Relaxed structures: Pbcn W2C(010) on P6/mmm ThIr5(0001)

2 cells of W2C(010) on 2 of ThIr5(0001), with [001] along [11-20]; the film is strained by +1.7% and −2.8% in the plane and +0.8% along its normal. The learned potential PET-MAD placed the film on the substrate, for up to three pairs of terminations. DFT then relaxed up to 6 Å on each side of the interface, with the rest of the substrate held and the rest of the film rigid, and the same atoms of each slab alone.

The interface (16 C, 30 Ir, 6 Th and 32 W atoms), relaxed in r2SCAN+rVV10:
84
Lattice="5.281 0 0 0 9.1471 0 0 0 38.4" pbc="T T F"
Ir 2.704 1.905 7.423
Ir 0.062 2.667 7.423
Ir 0.064 6.479 7.423
Ir 2.702 7.24 7.423
Th 2.648 4.569 7.798
Th 0.007 9.143 7.798
Ir 5.119 4.572 9.535
Ir 2.478 9.146 9.535
Ir 4.099 2.098 9.688
Ir 1.458 2.472 9.689
Ir 1.459 6.671 9.688
Ir 4.099 7.046 9.689
Ir 2.655 1.447 11.758
Ir 0.015 3.121 11.757
Ir 0.014 6.02 11.758
Ir 2.656 7.695 11.757
Th 2.663 4.563 12.04
Th 0.022 9.136 12.04
Ir 1.384 2.374 13.884
Ir 1.379 6.77 13.884
Ir 4.012 2.2 14.005
Ir 5.205 4.562 14.04
Ir 4.011 6.919 14.032
Ir 2.56 9.145 13.995
Th 5.162 9.106 16.031
Ir 2.46 1.566 16.146
Ir 0.192 2.931 16.134
Th 2.795 4.588 16.065
Ir 0.244 6.131 16.136
Ir 2.462 7.616 16.134
Ir 2.362 0.008 18.247
Ir 4.033 2.145 18.176
Ir 4.982 4.553 18.184
Ir 4.105 7.049 18.171
Ir 1.46 2.55 18.437
Ir 1.577 6.457 18.401
C 1.754 5.097 20.049
C 1.647 0.162 20.16
W 3.299 3.735 20.151
W 0.002 1.418 20.272
W 5.22 6.091 20.404
W 3.364 8.138 20.39
W 0.808 3.608 21.506
C 4.288 0.273 21.707
W 2.545 1.428 21.71
C 4.315 4.776 21.674
W 2.562 6.033 21.755
W 0.749 8.248 21.778
C 1.625 2.601 23.203
W 3.396 3.73 23.245
W 5.173 1.405 23.256
W 5.166 5.923 23.293
C 1.641 7.124 23.306
W 3.39 8.337 23.327
W 2.524 1.386 24.742
C 4.281 2.571 24.752
W 0.77 3.731 24.754
W 2.536 5.945 24.764
C 4.289 7.12 24.765
W 0.751 8.313 24.776
C 1.638 0.275 26.323
W 5.167 1.454 26.328
W 3.393 3.672 26.324
C 1.638 4.849 26.323
W 5.167 6.028 26.328
W 3.393 8.246 26.324
C 4.28 0.274 27.821
W 2.509 1.453 27.813
W 0.77 3.67 27.812
C 4.28 4.848 27.821
W 2.509 6.026 27.813
W 0.77 8.243 27.812
W 5.192 1.33 29.421
C 1.641 2.563 29.407
W 3.374 3.791 29.419
W 5.192 5.903 29.421
C 1.641 7.136 29.407
W 3.374 8.365 29.419
W 2.686 1.351 30.664
W 0.6 3.771 30.667
W 2.686 5.925 30.664
W 0.6 8.344 30.667
C 4.279 2.564 31.004
C 4.279 7.138 31.004

The strained slab of Pbcn W2C(010) alone (16 C and 32 W atoms), relaxed in r2SCAN+rVV10:
48
Lattice="5.281 0 0 0 9.1471 0 0 0 24" pbc="T T F"
C 1.628 0.293 6.555
C 1.628 4.867 6.555
W 0.029 1.514 6.885
W 3.227 3.645 6.885
W 0.029 6.087 6.885
W 3.227 8.219 6.885
C 4.269 0.293 8.108
W 2.526 1.514 8.117
W 0.731 3.645 8.116
C 4.269 4.866 8.108
W 2.526 6.088 8.117
W 0.73 8.219 8.116
W 5.126 1.375 9.736
C 1.628 2.58 9.699
W 3.411 3.784 9.736
W 5.126 5.949 9.736
C 1.628 7.153 9.699
W 3.411 8.358 9.736
W 2.502 1.407 11.222
C 4.269 2.579 11.211
W 0.754 3.752 11.222
W 2.502 5.981 11.222
C 4.269 7.152 11.211
W 0.754 8.326 11.222
C 1.627 0.293 12.777
W 5.156 1.472 12.782
W 3.382 3.69 12.777
C 1.627 4.866 12.777
W 5.156 6.045 12.782
W 3.382 8.263 12.777
C 4.269 0.292 14.274
W 2.497 1.471 14.267
W 0.759 3.687 14.266
C 4.269 4.865 14.274
W 2.497 6.044 14.267
W 0.759 8.261 14.266
W 5.18 1.347 15.874
C 1.63 2.581 15.861
W 3.362 3.809 15.872
W 5.18 5.921 15.874
C 1.63 7.154 15.861
W 3.362 8.383 15.872
W 2.674 1.369 17.117
W 0.588 3.788 17.121
W 2.674 5.943 17.117
W 0.588 8.362 17.121
C 4.268 2.582 17.458
C 4.268 7.155 17.458

The interface (16 C, 30 Ir, 6 Th and 32 W atoms), relaxed in r2SCAN+rVV10:
84
Lattice="5.281 0 0 0 9.1471 0 0 0 38.4" pbc="T T F"
Ir 2.704 1.905 7.411
Ir 0.062 2.667 7.411
Ir 0.064 6.479 7.411
Ir 2.702 7.24 7.411
Th 2.648 4.569 7.786
Th 0.007 9.143 7.786
Ir 5.119 4.572 9.523
Ir 2.478 9.146 9.523
Ir 4.099 2.098 9.676
Ir 1.458 2.472 9.677
Ir 1.459 6.671 9.676
Ir 4.099 7.046 9.677
Ir 2.655 1.447 11.745
Ir 0.015 3.121 11.745
Ir 0.014 6.02 11.745
Ir 2.656 7.695 11.745
Th 2.663 4.563 12.028
Th 0.022 9.136 12.028
Ir 4.064 2.207 13.946
Ir 1.417 2.353 13.888
Ir 1.289 6.862 13.892
Ir 5.262 4.583 14.025
Ir 3.958 6.855 13.963
Ir 2.624 9.125 14.033
Th 0.06 0.063 16.097
Ir 2.622 1.568 16.077
Ir 0.168 3.067 16.112
Th 2.751 4.442 16.081
Ir 2.546 7.327 16.081
Ir 0.07 6.344 16.223
Ir 2.777 9.055 18.035
Ir 4.188 2.128 18.117
Ir 0.132 4.633 18.224
Ir 3.514 6.491 18.264
Ir 1.576 2.397 18.363
Ir 0.766 7.294 18.764
C 0.263 8.819 20.133
C 0.227 4.312 20.224
W 1.988 5.368 20.194
W 1.961 0.753 20.292
W 3.741 3.301 20.26
W 3.77 7.856 20.331
W 4.636 0.854 21.741
C 2.89 2.017 21.707
W 1.15 3.178 21.738
C 2.886 6.563 21.719
W 4.607 5.416 21.819
W 1.126 7.698 21.759
C 0.246 2.013 23.247
W 1.989 5.401 23.245
W 1.992 0.85 23.268
W 3.77 3.169 23.26
C 0.237 6.585 23.285
W 3.771 7.758 23.257
W 4.631 0.884 24.793
W 1.133 3.127 24.801
C 2.878 4.292 24.822
W 4.619 5.462 24.814
W 1.139 7.704 24.81
C 2.883 8.87 24.824
W 1.986 0.9 26.322
W 3.773 3.119 26.326
C 0.24 4.295 26.304
W 1.986 5.474 26.322
W 3.773 7.693 26.326
C 0.24 8.869 26.304
W 4.63 0.838 27.853
C 2.879 2.007 27.861
W 1.13 3.178 27.856
W 4.63 5.411 27.853
C 2.879 6.58 27.861
W 1.13 7.751 27.856
W 1.982 0.848 29.386
C 0.239 2.006 29.392
W 3.782 3.166 29.383
W 1.982 5.422 29.386
C 0.239 6.58 29.392
W 3.782 7.74 29.383
W 4.606 0.687 30.758
W 1.156 3.328 30.759
W 4.606 5.261 30.758
W 1.156 7.901 30.759
C 2.88 4.293 31.038
C 2.88 8.866 31.038

The strained slab of Pbcn W2C(010) alone (16 C and 32 W atoms), relaxed in r2SCAN+rVV10:
48
Lattice="5.281 0 0 0 9.1471 0 0 0 24" pbc="T T F"
C 5.226 4.233 6.5
C 5.226 8.806 6.5
W 1.702 0.586 6.765
W 3.469 3.307 6.764
W 1.702 5.159 6.765
W 3.469 7.88 6.764
C 2.586 1.946 8.119
C 2.586 6.52 8.119
W 4.298 0.745 8.221
W 0.873 3.148 8.221
W 4.298 5.318 8.221
W 0.873 7.721 8.221
W 1.684 0.77 9.685
C 5.226 1.947 9.687
W 3.487 3.123 9.684
W 1.684 5.344 9.685
C 5.226 6.52 9.687
W 3.487 7.696 9.684
W 4.332 0.829 11.242
W 0.839 3.064 11.243
W 4.332 5.402 11.242
W 0.839 7.638 11.243
C 2.586 4.233 11.256
C 2.586 8.806 11.256
C 5.226 4.233 12.739
C 5.226 8.806 12.739
W 1.691 0.838 12.757
W 3.479 3.057 12.761
W 1.691 5.411 12.757
W 3.479 7.63 12.761
W 4.336 0.775 14.287
C 2.584 1.945 14.296
W 0.836 3.115 14.291
W 4.336 5.349 14.287
C 2.584 6.518 14.296
W 0.836 7.689 14.291
W 1.687 0.786 15.821
C 5.226 1.944 15.827
W 3.487 3.104 15.817
W 1.687 5.359 15.821
C 5.226 6.517 15.827
W 3.487 7.678 15.817
W 4.311 0.625 17.192
W 0.861 3.266 17.194
W 4.311 5.198 17.192
W 0.861 7.839 17.194
C 2.586 4.23 17.472
C 2.586 8.804 17.472

The interface (16 C, 30 Ir, 6 Th and 32 W atoms), relaxed in r2SCAN+rVV10:
84
Lattice="5.281 0 0 0 9.1471 0 0 0 38.4" pbc="T T F"
Ir 2.689 0.003 7.373
Ir 1.291 2.237 7.373
Ir 3.94 2.328 7.374
Ir 0.048 4.576 7.373
Ir 3.932 6.811 7.373
Ir 1.299 6.902 7.374
Ir 2.642 1.521 9.463
Ir 5.28 3.05 9.464
Th 2.646 4.567 9.483
Ir 0.001 6.094 9.463
Ir 2.64 7.623 9.464
Th 0.006 9.141 9.483
Ir 2.875 0.003 11.623
Ir 1.202 2.084 11.618
Ir 3.843 2.495 11.621
Ir 0.235 4.576 11.623
Ir 3.842 6.657 11.618
Ir 1.203 7.069 11.621
Th 0.018 0.004 13.627
Th 2.627 4.573 13.662
Ir 2.69 1.58 13.826
Ir 5.202 2.947 13.808
Ir 5.279 6.199 13.801
Ir 2.641 7.586 13.795
Ir 0.068 4.568 15.822
Ir 2.588 9.141 15.898
Ir 1.257 2.241 15.977
Ir 3.892 6.821 15.951
Ir 1.273 6.924 15.977
Ir 3.89 2.347 16.079
Th 5.002 9.097 17.578
Th 2.858 4.624 17.688
Ir 0.187 5.952 18.107
Ir 2.332 1.285 18.225
Ir 0.307 3.282 18.252
Ir 2.251 7.679 18.995
C 2.639 5.895 20.1
C 2.688 1.432 20.223
W 4.468 2.38 20.295
W 4.48 6.905 20.26
W 0.95 0.335 20.427
W 0.893 4.81 20.351
W 1.805 7.071 21.725
W 3.566 0.205 21.793
C 0.014 3.597 21.799
W 3.565 4.817 21.788
C 0.005 8.169 21.762
W 1.769 2.451 21.884
W 0.924 0.223 23.322
W 4.405 2.46 23.316
C 2.676 3.66 23.312
W 0.917 4.797 23.311
W 4.415 7.025 23.282
C 2.667 8.187 23.298
W 3.559 0.178 24.842
C 0.029 1.34 24.873
W 1.777 2.51 24.857
W 3.573 4.757 24.853
C 0.03 5.928 24.874
W 1.774 7.078 24.854
W 0.923 0.165 26.376
C 2.671 1.341 26.354
W 4.417 2.519 26.372
W 0.923 4.738 26.376
C 2.671 5.915 26.354
W 4.417 7.093 26.372
W 3.561 0.224 27.906
W 1.78 2.457 27.902
C 0.029 3.626 27.911
W 3.561 4.797 27.906
W 1.78 7.031 27.902
C 0.029 8.2 27.911
W 0.932 0.212 29.432
W 4.413 2.467 29.436
C 2.67 3.626 29.442
W 0.932 4.786 29.432
W 4.413 7.041 29.436
C 2.67 8.199 29.442
W 3.587 0.374 30.809
W 1.756 2.306 30.808
W 3.587 4.947 30.809
W 1.756 6.88 30.808
C 0.03 1.339 31.087
C 0.03 5.912 31.087
